Relaxed point defects in BaIn2Se4 (Pnma)

Each is one defect in a periodic cell, named by the atoms that it adds and removes. Nearby atoms may have rearranged, and its site needn't be the most stable one. Unless it was free, the lattice is the bulk crystal's, which may come from another functional.

In in place of one Ba atom (Ba23In49Se96, charge -1), relaxed in r2SCAN+rVV10:
168
Lattice="-12.4575 -12.3266 0 12.4575 -12.3266 0 0 -12.3266 14.6137" pbc="T T T"
Se -4.7 -19.521 0.344
Se -4.705 -15.412 0.345
Se 7.758 -15.409 0.347
Se -4.706 -11.3 0.346
Se -4.706 -7.19 0.345
Se 7.749 -11.301 0.36
Se -1.055 -23.629 1.089
Se -1.058 -19.515 1.121
Se -1.066 -15.416 1.099
Se -1.07 -11.301 1.095
Se -1.066 -7.188 1.102
Se -1.058 -3.088 1.124
In 5.262 -19.516 1.446
In -7.194 -15.416 1.446
In 5.269 -15.411 1.44
In -7.195 -11.302 1.446
In 5.264 -11.302 1.446
In 5.27 -7.194 1.44
In 0.797 -21.579 1.549
In 0.798 -17.465 1.552
In -11.659 -13.353 1.552
In 0.797 -13.356 1.553
In 0.798 -9.248 1.552
In 0.798 -5.139 1.554
Se 2.563 -23.628 2.245
Se 2.559 -19.518 2.243
Se -9.896 -15.413 2.246
Se 2.564 -15.412 2.235
Se 2.566 -11.302 2.238
Se 2.563 -7.191 2.236
Ba -3.254 -21.577 2.437
Ba -3.263 -17.462 2.442
Ba 9.195 -17.467 2.444
Ba -3.262 -13.36 2.439
Ba 9.203 -13.351 2.437
Ba -3.262 -9.242 2.441
Se -6.584 -17.471 3.162
Se 5.874 -17.46 3.162
Se -6.584 -13.358 3.155
Se 5.88 -13.359 3.166
Se -6.585 -9.245 3.155
Se 5.88 -9.245 3.166
Se -0.352 -25.689 4.147
Se -0.352 -21.564 4.146
Se -0.356 -17.445 4.146
Se -0.341 -13.351 4.123
Se -0.342 -9.251 4.122
Se -0.356 -5.159 4.148
Ba 2.969 -25.682 4.862
Ba 2.968 -21.573 4.862
Ba -9.495 -17.472 4.866
Ba 2.963 -17.458 4.864
Ba 2.969 -13.357 4.86
Ba 2.968 -9.246 4.862
Se -3.682 -11.302 5.03
Se -3.669 -23.627 5.06
Se -3.668 -19.516 5.06
Se 8.78 -19.52 5.055
Se -3.678 -15.409 5.052
Se 8.79 -15.411 5.06
In -5.428 -21.57 5.752
In 7.025 -21.58 5.753
In -5.427 -17.456 5.757
In 7.03 -17.47 5.757
In 7.029 -13.356 5.752
In -5.433 -13.348 5.752
In -0.969 -27.756 5.865
In -0.966 -23.626 5.856
In -0.969 -19.498 5.866
In -0.968 -15.381 5.878
In -0.978 -11.3 5.853
In -0.97 -7.223 5.88
Se 5.155 -23.627 6.196
Se -7.287 -19.514 6.194
Se 5.16 -19.515 6.185
Se -7.299 -15.414 6.184
Se 5.171 -15.413 6.193
Se 5.17 -11.301 6.196
Se 1.525 -11.304 6.941
Se 1.521 -27.742 6.957
Se 1.517 -23.628 6.956
Se -10.927 -19.532 6.97
Se 1.52 -19.514 6.957
Se 1.533 -15.399 6.968
Se -1.548 -13.327 7.622
Se -1.552 -9.278 7.629
Se -1.521 -25.687 7.656
Se -1.523 -21.567 7.656
Se 10.928 -17.485 7.669
Se -1.53 -17.443 7.67
Se -5.168 -25.683 8.413
Se -5.167 -21.571 8.414
Se 7.289 -21.599 8.402
Se 7.298 -17.482 8.417
Se -5.159 -17.444 8.417
Se -5.171 -13.33 8.4
In 0.962 -29.804 8.756
In 0.969 -25.686 8.757
In 0.968 -21.571 8.757
In 5.445 -19.548 8.849
In 0.962 -17.454 8.756
In -7.012 -15.38 8.849
In 0.925 -13.337 8.752
In 0.924 -9.27 8.753
In -7.04 -23.628 8.861
In 5.46 -23.628 8.868
In -7.029 -19.509 8.858
In 5.428 -15.42 8.858
Se -8.787 -21.566 9.54
Se -8.785 -17.452 9.546
Se 3.673 -17.478 9.546
Se 3.67 -13.363 9.54
Se 3.664 -25.677 9.555
Se 3.664 -21.578 9.555
Ba -2.972 -27.758 9.745
Ba -2.972 -23.626 9.744
Ba -2.972 -19.495 9.745
Ba 9.488 -19.629 9.756
Ba -2.967 -15.294 9.759
In -2.984 -11.296 9.763
Se 0.347 -31.855 10.472
Se 0.348 -27.74 10.472
Se 0.344 -23.628 10.471
Se 0.349 -19.516 10.473
Se 0.348 -15.403 10.473
Se 0.387 -11.303 10.474
Se -5.879 -27.736 11.445
Se -5.872 -23.627 11.444
Se -5.879 -19.517 11.445
Se 6.574 -19.52 11.449
Se 6.574 -27.734 11.45
Se 6.577 -23.629 11.455
Ba 3.261 -27.738 12.167
Ba -9.191 -23.629 12.163
Ba 3.264 -23.627 12.173
Ba -9.202 -19.52 12.16
Ba 3.261 -19.518 12.167
Ba 3.256 -15.408 12.16
Se -2.566 -29.8 12.355
Se -2.564 -25.686 12.362
Se -2.564 -21.567 12.362
Se 9.903 -21.581 12.379
Se -2.565 -17.456 12.357
Se -2.552 -13.35 12.385
In 11.637 -23.628 13.011
In -0.815 -31.863 13.064
In -0.805 -27.748 13.051
In 7.211 -25.669 13.148
In -0.804 -23.626 13.052
In 7.211 -21.588 13.144
In -0.805 -19.507 13.054
In -0.815 -15.394 13.067
In -5.259 -29.796 13.157
In -5.265 -25.683 13.161
In -5.266 -21.571 13.161
In -5.259 -17.458 13.158
Se 1.066 -33.903 13.504
Se 1.059 -29.799 13.499
Se 1.058 -25.685 13.503
Se 1.059 -21.57 13.502
Se 1.06 -17.456 13.5
Se 1.064 -13.354 13.508
Se 4.707 -29.793 14.256
Se -7.751 -25.686 14.261
Se 4.715 -25.685 14.261
Se -7.752 -21.57 14.261
Se 4.716 -21.572 14.262
Se 4.708 -17.464 14.256
